Relaxed crystal structures

CuGaI4 (I-4), relaxed in HSE06+D3:
{"group": "I-4", "cell": {"a": 5.961, "c": 11.409}, "sites": [["Cu", "2a", 0, 0, 0], ["Ga", "2c", 0, 0.5, 0.25], ["I", "8g", 0.2415, 0.2408, 0.3765]]}

CuGaO2 (R-3m), relaxed in HSE06+D3:
{"group": "R-3m", "cell": {"a": 2.947, "c": 17.07}, "sites": [["Cu", "3a", 0, 0, 0], ["Ga", "3b", 0, 0, 0.5], ["O", "6c", 0, 0, 0.1079]]}

CuGaI2 (P3m1), relaxed in HSE06+D3:
{"group": "P3m1", "cell": {"a": 4.298, "c": 7.53}, "sites": [["Ga", "1a", 0, 0, 0], ["I", "1b", "1/3", "2/3", 0.3098], ["I", "1c", "2/3", "1/3", 0.765], ["Cu", "1c", "2/3", "1/3", 0.4208]]}

Tl2CuGaO3 (Cm), relaxed in HSE06+D3:
{"group": "Cm", "cell": {"a": 13.079, "b": 3.216, "c": 5.586, "beta": 97.58}, "sites": [["Ga", "2a", 0.091, 0, 0.003], ["Cu", "2a", -0.0058, 0, 0.548], ["O", "2a", 0.9547, 0, 0.8526], ["O", "2a", 0.0855, 0, 0.3292], ["O", "2a", 0.654, 0, -0.0687], ["Tl", "2a", 0.7197, 0, 0.5167], ["Tl", "2a", 0.3709, 0, 1.0899]]}

TlCuGa2O4 (C2), relaxed in HSE06+D3:
{"group": "I2", "cell": {"a": 5.28, "b": 8.264, "c": 5.239, "beta": 99.3}, "sites": [["Cu", "2a", 0, 0.115, 0], ["Ga", "2a", 0, 0.5408, 0], ["Ga", "2b", 0, 0.2929, 0.5], ["Tl", "2b", 0, 0.7793, 0.5], ["O", "4c", 0.2093, 0.1558, 0.3408], ["O", "4c", 0.6403, 0.9332, 0.2529]]}

Tl2CuGaS3 (Cm), relaxed in HSE06+D3:
{"group": "Cm", "cell": {"a": 5.796, "b": 15.337, "c": 3.755, "beta": 89.95}, "sites": [["Ga", "2a", 0, 0, 0], ["Cu", "2a", 0.4114, 0, 0.2759], ["S", "2a", 0.7624, 0, 0.4961], ["S", "4b", 0.2252, 0.1193, 0.0204], ["Tl", "4b", 0.8923, 0.1933, 0.5077]]}

CuBe2GaSe4 (I-42m), relaxed in HSE06+D3:
{"group": "I-42m", "cell": {"a": 5.294, "c": 10.66}, "sites": [["Cu", "2a", 0, 0, 0], ["Ga", "2b", 0, 0, 0.5], ["Be", "4d", 0, 0.5, 0.25], ["Se", "8i", 0.2489, 0.2489, 0.1369]]}
